Relaxed structures from a DFT study of O on C's site at the single Shockley stacking fault (4,2) on (0001) in SiC (P63mc)

They can include metastable forms and reference structures, such as a clean host or a free molecule. Learned potentials proposed many of the starting structures, and made any amorphous part.

A guest at one site (C143OSi144), relaxed in r2SCAN:
288
Lattice="9.2357 -5.3322 0 0 10.6644 0 -1.5393 -0.8887 30.214" pbc="T T T"
Si 7.69 -2.671 0
Si 3.072 -0.005 0
Si 6.151 -0.005 0.001
Si 9.23 -0.005 0
Si 1.533 2.661 0
Si 4.612 2.661 0
Si 7.691 2.661 0
Si 3.072 5.328 0.001
Si 6.151 5.328 0
Si 9.23 5.327 0
Si 1.533 7.994 0
Si 4.612 7.994 0
C 4.614 -2.669 1.895
C 7.693 -2.67 1.895
C -0.004 -0.003 1.895
C 3.075 -0.003 1.895
C 6.153 -0.004 1.896
C 1.536 2.663 1.895
C 4.614 2.663 1.895
C 7.693 2.663 1.895
C -0.004 5.329 1.895
C 3.075 5.329 1.896
C 6.153 5.329 1.895
C 1.535 7.995 1.895
Si 6.154 -3.558 2.519
Si 1.536 -0.892 2.518
Si 4.614 -0.892 2.519
Si 7.693 -0.892 2.519
Si -0.003 1.774 2.518
Si 3.075 1.774 2.519
Si 6.154 1.774 2.519
Si 1.536 4.44 2.519
Si 4.614 4.44 2.519
Si 7.693 4.44 2.518
Si -0.003 7.106 2.519
Si 3.075 7.107 2.519
C 6.156 -3.557 4.408
C 1.538 -0.891 4.408
C 4.616 -0.891 4.409
C 7.695 -0.891 4.408
C -0.001 1.775 4.408
C 3.077 1.775 4.408
C 6.156 1.775 4.408
C 1.538 4.441 4.409
C 4.617 4.441 4.408
C 7.695 4.441 4.408
C -0.001 7.108 4.408
C 3.077 7.108 4.408
Si 7.696 -4.445 5.034
Si 3.078 -1.779 5.034
Si 6.156 -1.779 5.034
Si 1.538 0.887 5.034
Si 4.617 0.887 5.034
Si 7.696 0.887 5.034
Si -0.001 3.553 5.034
Si 3.078 3.553 5.034
Si 6.156 3.553 5.034
Si 1.538 6.219 5.034
Si 4.617 6.219 5.034
Si -0.001 8.885 5.034
C 7.698 -4.444 6.923
C 3.079 -1.778 6.923
C 6.158 -1.778 6.923
C 1.54 0.888 6.923
C 4.619 0.888 6.923
C 7.698 0.888 6.923
C 0.001 3.554 6.923
C 3.08 3.554 6.923
C 6.158 3.554 6.923
C 1.54 6.22 6.923
C 4.619 6.22 6.923
C 0.001 8.886 6.923
Si 4.619 -2.666 7.553
Si 7.698 -2.667 7.554
Si 0.001 0 7.553
Si 3.08 0 7.553
Si 6.159 0 7.553
Si 1.541 2.666 7.553
Si 4.62 2.666 7.554
Si 7.698 2.666 7.553
Si 0.002 5.332 7.553
Si 3.08 5.332 7.553
Si 6.159 5.332 7.553
Si 1.541 7.998 7.554
C 4.621 -2.665 9.448
C 7.7 -2.665 9.449
C 0.004 0.001 9.448
C 3.082 0.001 9.448
C 6.161 0.001 9.448
C 1.543 2.667 9.448
C 4.623 2.668 9.45
C 7.701 2.667 9.448
C 0.004 5.333 9.448
C 3.082 5.333 9.448
C 6.161 5.333 9.448
C 1.543 7.999 9.449
Si 7.701 -4.443 10.073
Si 3.082 -1.776 10.072
Si 6.161 -1.776 10.072
Si 1.543 0.89 10.071
Si 4.622 0.89 10.072
Si 7.701 0.89 10.071
Si 0.004 3.556 10.072
Si 3.083 3.556 10.072
Si 6.163 3.557 10.074
Si 1.543 6.221 10.072
Si 4.622 6.222 10.071
Si 0.004 8.888 10.073
C 7.703 -4.441 11.963
C 3.084 -1.775 11.962
C 6.162 -1.775 11.961
C 1.545 0.891 11.961
C 4.624 0.891 11.961
C 7.703 0.891 11.959
C 0.006 3.556 11.962
C 3.085 3.557 11.961
C 6.166 3.559 11.965
C 1.545 6.222 11.961
C 4.624 6.223 11.959
C 0.006 8.889 11.963
Si 6.162 -3.552 12.587
Si 1.545 -0.886 12.588
Si 4.624 -0.886 12.588
Si 7.702 -0.885 12.585
Si 0.006 1.779 12.588
Si 3.084 1.78 12.584
Si 6.165 1.78 12.587
Si 1.546 4.445 12.588
Si 4.625 4.447 12.587
Si 7.707 4.448 12.594
Si 0.006 7.111 12.587
Si 3.086 7.111 12.585
C 6.164 -3.551 14.475
C 1.548 -0.885 14.481
C 4.625 -0.885 14.481
C 7.704 -0.883 14.473
C 0.009 1.781 14.481
C 3.085 1.78 14.474
C 6.166 1.782 14.474
C 1.548 4.446 14.481
C 4.627 4.447 14.474
C 7.711 4.451 14.49
C 0.008 7.112 14.475
C 3.088 7.111 14.473
Si 4.626 -2.665 15.104
Si 7.701 -2.659 15.098
Si 0.017 0.009 15.116
Si 3.087 0.004 15.097
Si 6.167 0.006 15.103
Si 1.548 2.67 15.097
Si 4.627 2.67 15.095
Si 7.706 2.668 15.107
Si 0.006 5.336 15.104
Si 3.09 5.336 15.103
Si 6.165 5.337 15.107
Si 1.549 7.996 15.098
C 4.625 -2.662 16.992
C 7.702 -2.658 16.98
C 0.032 0.017 17.039
C 3.09 0.007 17.003
C 6.168 0.006 16.989
C 1.552 2.671 17.003
C 4.625 2.669 16.978
C 7.708 2.672 16.99
C 0.008 5.335 16.992
C 3.09 5.337 16.989
C 6.169 5.337 16.99
C 1.55 7.997 16.98
Si 7.701 -4.427 17.629
Si 3.082 -1.783 17.616
Si 6.164 -1.772 17.625
Si 1.578 0.91 17.583
Si 4.641 0.899 17.618
Si 7.705 0.895 17.639
Si -0.002 3.559 17.616
Si 3.1 3.568 17.618
Si 6.162 3.556 17.621
Si 1.548 6.222 17.625
Si 4.629 6.223 17.639
Si 0.017 8.881 17.629
O 1.801 1.039 19.392
C 7.662 -4.396 19.486
C 6.158 -1.775 19.516
C 3.061 -1.75 19.507
C 4.63 0.893 19.512
C 7.696 0.884 19.524
C 0.016 3.524 19.507
C 6.128 3.537 19.493
C 3.089 3.562 19.512
C 1.543 6.219 19.516
C 4.614 6.221 19.524
C 0.026 8.832 19.486
Si 4.623 -2.67 20.145
Si 7.693 -2.669 20.147
Si 3.149 -0.011 20.141
Si 6.173 -0.003 20.147
Si 1.567 2.731 20.141
Si 4.625 2.669 20.146
Si 0 5.336 20.145
Si 3.085 5.346 20.147
Si 1.536 7.995 20.147
Si 7.682 2.716 20.183
Si 6.194 5.293 20.183
Si -0.547 -0.317 20.381
C 4.604 -2.666 22.027
C 7.69 -2.675 22.03
C 3.057 0.011 21.996
C 6.146 -0.011 22.029
C 1.539 2.64 21.996
C 4.614 2.663 22.032
C -0.005 5.318 22.027
C 3.064 5.326 22.029
C 1.53 7.996 22.03
C 0.02 0.01 22.105
C 7.685 2.618 22.062
C 6.111 5.344 22.062
Si 4.609 -0.895 22.648
Si 1.531 4.438 22.648
Si 7.67 4.427 22.606
Si 6.139 -3.56 22.671
Si 1.532 -0.891 22.667
Si 7.688 -0.895 22.663
Si -0.004 1.771 22.667
Si 3.077 1.775 22.66
Si 6.152 1.76 22.675
Si 4.601 4.446 22.675
Si -0.013 7.095 22.671
Si 3.07 7.104 22.663
C 4.602 -0.893 24.544
C 3.065 1.768 24.55
C 1.529 4.43 24.544
C 7.676 4.43 24.549
C 6.148 -3.557 24.561
C 1.535 -0.898 24.556
C 7.685 -0.893 24.555
C -0.009 1.777 24.556
C 6.14 1.768 24.564
C 4.602 4.432 24.564
C -0.005 7.101 24.561
C 3.07 7.1 24.555
Si 4.608 -2.672 25.178
Si 7.687 -2.67 25.183
Si -0.021 -0.013 25.167
Si 3.066 -0.008 25.181
Si 6.144 -0.006 25.179
Si 1.527 2.657 25.181
Si 4.606 2.658 25.185
Si 7.684 2.665 25.177
Si -0.009 5.325 25.178
Si 3.068 5.322 25.179
Si 6.152 5.32 25.177
Si 1.532 7.99 25.183
C 4.608 -2.67 27.068
C 7.689 -2.671 27.071
C -0.009 -0.006 27.063
C 3.071 -0.005 27.068
C 6.147 -0.008 27.068
C 1.532 2.66 27.068
C 4.608 2.659 27.072
C 7.688 2.658 27.07
C -0.007 5.324 27.068
C 3.067 5.326 27.068
C 6.147 5.327 27.07
C 1.532 7.992 27.071
Si 7.688 -4.451 27.693
Si 3.07 -1.783 27.695
Si 6.149 -1.784 27.695
Si 1.529 0.882 27.692
Si 4.61 0.882 27.696
Si 7.688 0.882 27.693
Si -0.008 3.548 27.695
Si 3.07 3.549 27.696
Si 6.15 3.549 27.694
Si 1.531 6.215 27.695
Si 4.609 6.215 27.693
Si -0.009 8.881 27.693
C 7.69 -4.449 29.583
C 3.072 -1.782 29.584
C 6.151 -1.783 29.584
C 1.533 0.884 29.582
C 4.612 0.883 29.585
C 7.69 0.883 29.583
C -0.006 3.55 29.584
C 6.151 3.55 29.584
C 3.072 3.55 29.585
C 1.533 6.216 29.584
C 4.61 6.217 29.583
C -0.006 8.882 29.583

A guest at one site (C143OSi144), relaxed in r2SCAN:
288
Lattice="9.2357 -5.3322 0 0 10.6644 0 -1.5393 -0.8887 30.214" pbc="T T T"
Si 7.703 -2.676 0.002
Si 3.086 -0.008 0.002
Si 6.165 -0.009 0.002
Si 1.547 2.657 0.001
Si 4.626 2.657 0.002
Si 7.705 2.657 0.002
Si 0.008 5.323 0.002
Si 3.087 5.323 0.002
Si 6.165 5.322 0.002
Si 1.548 7.99 0.002
Si 4.626 7.989 0.002
Si 0.007 10.655 0.002
C 4.623 -2.671 1.896
C 7.701 -2.671 1.896
C 0.005 -0.005 1.895
C 3.084 -0.005 1.896
C 6.163 -0.005 1.896
C 1.544 2.661 1.895
C 4.623 2.661 1.896
C 7.702 2.661 1.896
C 0.006 5.327 1.896
C 3.084 5.327 1.896
C 6.162 5.327 1.896
C 1.545 7.993 1.896
Si 6.162 -3.559 2.52
Si 1.544 -0.893 2.52
Si 4.623 -0.893 2.519
Si 7.701 -0.893 2.52
Si 0.005 1.773 2.52
Si 3.083 1.773 2.52
Si 6.162 1.773 2.519
Si 1.544 4.439 2.52
Si 4.623 4.439 2.52
Si 7.701 4.439 2.52
Si 0.005 7.105 2.52
Si 3.084 7.105 2.52
C 6.159 -3.555 4.408
C 1.542 -0.889 4.408
C 4.62 -0.889 4.408
C 7.699 -0.889 4.408
C 0.002 1.777 4.408
C 3.081 1.777 4.408
C 6.16 1.777 4.408
C 1.542 4.443 4.408
C 4.62 4.443 4.408
C 7.699 4.443 4.408
C 0.002 7.109 4.408
C 3.081 7.109 4.408
Si 7.698 -4.443 5.034
Si 3.081 -1.777 5.034
Si 6.159 -1.777 5.034
Si 1.541 0.889 5.034
Si 4.62 0.889 5.034
Si 7.698 0.889 5.034
Si 0.002 3.555 5.034
Si 3.081 3.555 5.034
Si 6.159 3.555 5.034
Si 1.541 6.221 5.034
Si 4.62 6.221 5.034
Si 0.002 8.887 5.034
C 7.696 -4.439 6.922
C 3.079 -1.773 6.921
C 6.156 -1.773 6.922
C 1.539 0.893 6.922
C 4.618 0.892 6.922
C 7.696 0.893 6.922
C -0.001 3.559 6.922
C 3.078 3.559 6.922
C 6.157 3.559 6.922
C 1.539 6.225 6.922
C 4.618 6.225 6.922
C -0.001 8.891 6.921
Si 4.617 -2.662 7.553
Si 7.695 -2.661 7.553
Si -0.001 0.005 7.552
Si 3.078 0.005 7.552
Si 6.156 0.004 7.553
Si 1.538 2.671 7.552
Si 4.617 2.67 7.553
Si 7.695 2.671 7.552
Si -0.001 5.337 7.552
Si 3.078 5.337 7.552
Si 6.156 5.337 7.552
Si 1.539 8.004 7.551
C 4.614 -2.658 9.447
C 7.691 -2.657 9.447
C -0.004 0.009 9.445
C 3.076 0.009 9.446
C 6.154 0.008 9.447
C 1.535 2.675 9.446
C 4.614 2.674 9.446
C 7.693 2.674 9.446
C -0.003 5.342 9.445
C 3.075 5.341 9.446
C 6.153 5.34 9.446
C 1.536 8.009 9.444
Si 7.692 -4.434 10.069
Si 3.075 -1.768 10.07
Si 6.152 -1.768 10.074
Si 1.536 0.898 10.069
Si 4.615 0.897 10.071
Si 7.693 0.898 10.071
Si -0.005 3.565 10.069
Si 3.075 3.564 10.07
Si 6.153 3.563 10.071
Si 1.536 6.233 10.066
Si 4.614 6.229 10.071
Si -0.004 8.897 10.069
C 7.688 -4.431 11.957
C 3.073 -1.764 11.959
C 6.148 -1.764 11.965
C 1.533 0.902 11.957
C 4.613 0.9 11.96
C 7.691 0.901 11.96
C -0.008 3.57 11.957
C 3.072 3.568 11.958
C 6.151 3.566 11.959
C 1.534 6.239 11.951
C 4.612 6.232 11.96
C -0.006 8.901 11.957
Si 6.15 -3.543 12.588
Si 1.534 -0.875 12.583
Si 4.608 -0.874 12.593
Si 7.688 -0.875 12.589
Si -0.009 1.792 12.579
Si 3.073 1.789 12.583
Si 6.151 1.789 12.588
Si 1.532 4.465 12.574
Si 4.612 4.455 12.587
Si 7.688 4.456 12.582
Si -0.006 7.125 12.582
Si 3.073 7.124 12.583
C 6.149 -3.54 14.477
C 1.53 -0.874 14.473
C 4.602 -0.869 14.49
C 7.684 -0.873 14.48
C -0.009 1.795 14.466
C 3.07 1.794 14.473
C 6.15 1.79 14.477
C 1.53 4.478 14.454
C 4.611 4.456 14.478
C 7.686 4.458 14.47
C -0.008 7.13 14.469
C 3.073 7.127 14.471
Si 4.61 -2.651 15.107
Si 7.687 -2.652 15.104
Si -0.013 0.013 15.085
Si 3.058 0.02 15.112
Si 6.144 0.016 15.114
Si 1.531 2.708 15.06
Si 4.612 2.678 15.105
Si 7.689 2.682 15.1
Si 6.151 5.347 15.107
Si -0.012 5.356 15.095
Si 3.073 5.353 15.096
Si 1.534 8.012 15.099
C 1.529 2.736 16.928
C 7.69 -2.656 16.993
C 4.61 -2.65 16.992
C -0.01 0.013 16.975
C 3.029 0.03 17.034
C 6.133 0.015 17.005
C 4.611 2.672 16.994
C 7.69 2.685 16.987
C 6.156 5.345 16.995
C -0.018 5.363 16.981
C 3.075 5.355 16.985
C 1.536 8.009 16.985
Si 1.479 0.984 17.499
Si 7.697 -4.435 17.644
Si 3.068 -1.776 17.644
Si 6.148 -1.769 17.631
Si 7.676 0.91 17.627
Si -0.022 3.596 17.606
Si 3.079 3.579 17.595
Si 6.151 3.565 17.627
Si 1.53 6.233 17.622
Si 4.619 6.233 17.627
Si 0.003 8.894 17.616
Si 4.585 0.896 17.656
O 1.144 1.354 19.144
C 7.763 -4.474 19.54
C 3.115 -1.879 19.521
C 6.158 -1.791 19.522
C 4.536 0.853 19.547
C 7.663 0.905 19.519
C 3.068 3.546 19.491
C 6.147 3.538 19.518
C -0.045 3.629 19.505
C 1.535 6.204 19.515
C 4.648 6.188 19.519
C 0.021 8.87 19.499
Si 7.701 -2.679 20.142
Si 4.598 2.637 20.144
Si 7.694 2.675 20.14
Si 1.488 2.79 20.083
Si 3.089 5.328 20.135
Si 6.196 5.312 20.146
Si -0.032 5.369 20.144
Si 1.552 7.972 20.14
Si 4.643 -2.706 20.151
Si 0.179 -0.04 20.168
Si 6.119 -0.012 20.152
Si 2.997 -0.162 20.268
C 4.638 -2.692 22.041
C 7.708 -2.679 22.031
C 0.029 -0.009 22.049
C 6.169 -0.016 22.038
C 1.544 2.62 21.962
C 4.622 2.649 22.028
C 7.709 2.657 22.029
C 0.007 5.325 22.029
C 3.09 5.314 22.022
C 6.174 5.313 22.033
C 1.551 7.986 22.032
C 3.131 -0.051 22.129
Si 1.549 4.423 22.638
Si 6.173 -3.577 22.667
Si 1.562 -0.906 22.692
Si 4.654 -0.92 22.7
Si 7.708 -0.901 22.662
Si 3.094 1.742 22.656
Si 0.007 1.759 22.658
Si 6.168 1.763 22.661
Si 4.632 4.426 22.659
Si 7.715 4.433 22.66
Si 0.013 7.1 22.666
Si 3.092 7.093 22.665
C 1.552 4.419 24.537
C 6.174 -3.575 24.56
C 1.551 -0.913 24.579
C 4.647 -0.917 24.587
C 7.711 -0.905 24.556
C 0.016 1.762 24.552
C 3.086 1.762 24.553
C 6.168 1.761 24.557
C 4.631 4.427 24.553
C 7.711 4.426 24.557
C 0.012 7.093 24.559
C 3.091 7.092 24.559
Si 4.635 -2.689 25.193
Si 7.711 -2.682 25.181
Si 0.013 -0.017 25.185
Si 3.096 -0.021 25.184
Si 6.175 -0.017 25.192
Si 1.552 2.648 25.18
Si 4.628 2.65 25.179
Si 7.708 2.65 25.182
Si 0.014 5.314 25.175
Si 3.091 5.313 25.175
Si 6.171 5.314 25.181
Si 1.551 7.979 25.191
C 4.629 -2.685 27.078
C 7.708 -2.68 27.07
C 0.01 -0.012 27.073
C 3.091 -0.013 27.073
C 6.172 -0.012 27.077
C 1.55 2.653 27.069
C 4.628 2.652 27.068
C 7.708 2.652 27.071
C 0.014 5.317 27.066
C 3.088 5.316 27.066
C 6.168 5.317 27.07
C 1.55 7.982 27.076
Si 7.706 -4.456 27.697
Si 3.09 -1.791 27.699
Si 6.168 -1.791 27.699
Si 1.55 0.876 27.697
Si 4.63 0.876 27.698
Si 7.71 0.876 27.698
Si 0.011 3.542 27.696
Si 3.089 3.541 27.695
Si 6.167 3.541 27.696
Si 1.55 6.206 27.697
Si 4.627 6.204 27.698
Si 0.01 8.875 27.698
C 7.704 -4.453 29.585
C 3.087 -1.787 29.587
C 6.166 -1.787 29.586
C 1.548 0.88 29.585
C 4.627 0.88 29.586
C 7.707 0.879 29.586
C 0.008 3.545 29.584
C 3.087 3.545 29.584
C 6.165 3.545 29.585
C 1.548 6.21 29.585
C 4.625 6.209 29.586
C 0.008 8.878 29.586

A guest at one site (C143OSi144), relaxed in r2SCAN:
288
Lattice="9.2357 -5.3322 0 0 10.6644 0 -1.5393 -0.8887 30.214" pbc="T T T"
Si 4.605 -2.658 0.001
Si 7.684 -2.659 0.001
Si 3.066 0.006 0
Si 6.144 0.007 0
Si 9.223 0.006 0.001
Si 1.528 2.672 0.001
Si 4.606 2.673 0
Si 7.683 2.672 0.001
Si 3.067 5.339 0.001
Si 6.145 5.34 0.001
Si 9.223 5.338 0.001
Si 1.526 8.004 0.001
C 4.613 -2.663 1.894
C 7.692 -2.664 1.894
C -0.005 0.002 1.894
C 3.074 0.002 1.894
C 6.152 0.002 1.894
C 1.535 2.668 1.894
C 4.613 2.668 1.893
C 7.691 2.668 1.894
C -0.005 5.334 1.894
C 3.074 5.335 1.894
C 6.152 5.335 1.894
C 1.534 8 1.894
Si 6.154 -3.553 2.519
Si 1.536 -0.887 2.519
Si 4.614 -0.887 2.519
Si 7.693 -0.887 2.519
Si -0.003 1.779 2.519
Si 3.075 1.779 2.519
Si 6.153 1.779 2.519
Si 1.536 4.445 2.519
Si 4.615 4.445 2.519
Si 7.693 4.445 2.519
Si -0.004 7.111 2.519
Si 3.075 7.111 2.519
C 6.161 -3.558 4.407
C 1.543 -0.892 4.407
C 4.622 -0.891 4.407
C 7.701 -0.891 4.407
C 0.004 1.775 4.407
C 3.083 1.775 4.407
C 6.161 1.775 4.407
C 1.544 4.441 4.406
C 4.622 4.441 4.407
C 7.7 4.44 4.407
C 0.004 7.107 4.407
C 3.083 7.107 4.407
Si 7.702 -4.447 5.034
Si 3.084 -1.781 5.034
Si 6.163 -1.781 5.034
Si 1.545 0.885 5.034
Si 4.623 0.885 5.034
Si 7.702 0.885 5.034
Si 0.006 3.551 5.034
Si 3.084 3.551 5.034
Si 6.163 3.551 5.034
Si 1.545 6.217 5.034
Si 4.623 6.217 5.034
Si 0.005 8.883 5.034
C 7.709 -4.452 6.921
C 3.091 -1.785 6.921
C 6.17 -1.786 6.921
C 1.552 0.881 6.921
C 4.63 0.881 6.922
C 7.709 0.881 6.921
C 0.014 3.547 6.921
C 3.092 3.547 6.922
C 6.17 3.547 6.922
C 1.552 6.213 6.922
C 4.631 6.213 6.921
C 0.013 8.879 6.922
Si 4.632 -2.675 7.552
Si 7.712 -2.676 7.551
Si 0.014 -0.009 7.553
Si 3.093 -0.009 7.553
Si 6.171 -0.008 7.552
Si 1.554 2.658 7.553
Si 4.632 2.658 7.554
Si 7.71 2.658 7.554
Si 0.014 5.323 7.554
Si 3.093 5.324 7.554
Si 6.172 5.324 7.554
Si 1.553 7.989 7.554
C 4.64 -2.679 9.444
C 7.722 -2.681 9.443
C 0.023 -0.014 9.446
C 3.1 -0.013 9.446
C 6.179 -0.013 9.444
C 1.562 2.653 9.446
C 4.641 2.655 9.447
C 7.717 2.653 9.447
C 0.021 5.318 9.448
C 3.1 5.32 9.447
C 6.18 5.32 9.448
C 1.56 7.983 9.447
Si 7.722 -4.458 10.073
Si 3.101 -1.792 10.07
Si 6.184 -1.793 10.064
Si 1.562 0.875 10.072
Si 4.641 0.876 10.07
Si 7.718 0.875 10.072
Si 0.025 3.539 10.073
Si 3.102 3.542 10.072
Si 6.181 3.543 10.075
Si 1.561 6.205 10.075
Si 4.641 6.208 10.072
Si 0.022 8.872 10.072
C 6.195 -1.8 11.945
C 7.73 -4.462 11.962
C 3.108 -1.797 11.956
C 1.569 0.871 11.96
C 4.649 0.872 11.956
C 7.725 0.87 11.96
C 0.033 3.534 11.962
C 3.109 3.539 11.96
C 6.189 3.541 11.965
C 1.567 6.199 11.965
C 4.648 6.205 11.96
C 0.029 8.868 11.96
Si 6.192 -3.574 12.583
Si 1.568 -0.908 12.584
Si 4.66 -0.913 12.566
Si 7.73 -0.91 12.583
Si 0.034 1.758 12.594
Si 3.109 1.762 12.584
Si 6.187 1.761 12.588
Si 1.571 4.419 12.596
Si 4.649 4.429 12.589
Si 7.733 4.428 12.596
Si 0.028 7.09 12.589
Si 3.107 7.091 12.588
C 4.677 -0.923 14.437
C 6.199 -3.579 14.471
C 1.577 -0.911 14.47
C 7.738 -0.914 14.471
C 0.039 1.755 14.488
C 3.116 1.755 14.47
C 6.192 1.761 14.478
C 1.576 4.409 14.492
C 4.653 4.428 14.477
C 7.744 4.428 14.492
C 0.031 7.086 14.477
C 3.11 7.087 14.478
Si 3.143 -0.038 15.05
Si 4.66 -2.693 15.086
Si 7.734 -2.689 15.107
Si 0.056 -0.012 15.132
Si 6.201 -0.024 15.086
Si 1.578 2.623 15.132
Si 7.733 2.65 15.109
Si 4.649 2.651 15.099
Si 0.037 5.307 15.104
Si 3.111 5.308 15.109
Si 6.197 5.312 15.104
Si 1.568 7.978 15.099
C 3.203 -0.072 16.886
C 4.665 -2.706 16.973
C 7.731 -2.687 17
C 0.077 -0.004 17.044
C 6.215 -0.022 16.973
C 1.581 2.6 17.044
C 4.643 2.654 16.988
C 7.732 2.656 17.001
C 0.038 5.306 16.992
C 3.105 5.306 17.001
C 6.198 5.312 16.992
C 1.562 7.981 16.988
Si 7.734 -4.459 17.638
Si 3.129 -1.822 17.577
Si 6.185 -1.794 17.615
Si 4.681 0.867 17.577
Si 7.735 0.878 17.619
Si 0.032 3.529 17.638
Si 3.09 3.524 17.639
Si 6.18 3.541 17.623
Si 1.563 6.207 17.622
Si 4.646 6.192 17.619
Si 0.032 8.892 17.639
Si 1.744 0.77 17.664
C 7.604 -4.427 19.529
C 3.088 -1.816 19.47
C 6.136 -1.766 19.509
C 4.656 0.899 19.47
C 7.693 0.928 19.514
C 3.017 3.509 19.541
C -0.061 3.625 19.529
C 6.133 3.562 19.519
C 1.52 6.237 19.519
C 4.581 6.203 19.514
C 0.009 8.962 19.541
Si 3.072 0.003 19.912
O 0.978 1.212 19.933
Si 4.604 -2.674 20.129
Si 7.654 -2.642 20.149
Si 6.156 0.015 20.129
Si 4.597 2.655 20.139
Si 7.68 2.699 20.149
Si 3.041 5.329 20.149
Si 6.098 5.331 20.149
Si -0.029 5.383 20.149
Si 1.538 8.021 20.139
Si -0.17 0.049 20.248
Si 1.412 2.788 20.247
C 3.006 0.041 21.907
C 4.586 -2.649 22.015
C 7.662 -2.647 22.036
C 6.126 0.018 22.015
C 4.588 2.677 22.024
C 7.664 2.686 22.036
C 3.044 5.349 22.036
C 6.114 5.345 22.04
C -0.033 5.362 22.039
C 1.514 8.017 22.024
C -0.075 0.008 22.09
C 1.494 2.725 22.09
Si 1.504 -0.863 22.634
Si 4.561 -0.857 22.604
Si 3.039 1.794 22.634
Si 6.121 -3.537 22.664
Si 7.662 -0.867 22.664
Si -0.045 1.802 22.693
Si 6.125 1.79 22.658
Si 7.639 4.45 22.699
Si 1.505 4.489 22.699
Si 4.579 4.455 22.666
Si -0.03 7.136 22.666
Si 3.051 7.13 22.658
C 1.514 -0.868 24.538
C 4.578 -0.866 24.52
C 3.047 1.788 24.538
C 6.126 -3.539 24.557
C 7.666 -0.871 24.557
C -0.034 1.796 24.573
C 6.129 1.792 24.552
C 1.509 4.471 24.578
C 4.585 4.456 24.559
C 7.657 4.455 24.578
C -0.028 7.131 24.559
C 3.051 7.126 24.552
Si 4.587 -2.644 25.169
Si 7.664 -2.648 25.188
Si -0.028 0.013 25.182
Si 3.049 0.017 25.17
Si 6.122 0.014 25.169
Si 1.513 2.683 25.182
Si 4.587 2.677 25.175
Si 7.665 2.678 25.189
Si 6.122 5.348 25.19
Si -0.032 5.354 25.19
Si 3.052 5.352 25.189
Si 1.514 8.019 25.175
C 7.673 -2.653 27.072
C 4.595 -2.65 27.061
C -0.021 0.01 27.069
C 3.057 0.012 27.061
C 6.131 0.01 27.061
C 1.52 2.678 27.069
C 4.594 2.677 27.065
C 7.673 2.675 27.073
C -0.025 5.346 27.074
C 3.058 5.347 27.073
C 6.132 5.346 27.074
C 1.518 8.012 27.065
Si 7.676 -4.433 27.696
Si 3.058 -1.764 27.692
Si 6.134 -1.765 27.694
Si 1.52 0.899 27.694
Si 4.595 0.899 27.692
Si 7.671 0.898 27.697
Si -0.02 3.566 27.696
Si 3.059 3.567 27.696
Si 6.134 3.565 27.696
Si 1.518 6.234 27.696
Si 4.597 6.237 27.697
Si -0.021 8.897 27.696
C 7.683 -4.437 29.583
C 3.065 -1.769 29.581
C 6.143 -1.77 29.582
C 1.526 0.896 29.582
C 4.603 0.896 29.581
C 7.68 0.895 29.584
C -0.013 3.562 29.583
C 3.065 3.563 29.583
C 6.142 3.562 29.583
C 1.525 6.229 29.583
C 4.604 6.231 29.584
C -0.014 8.894 29.583
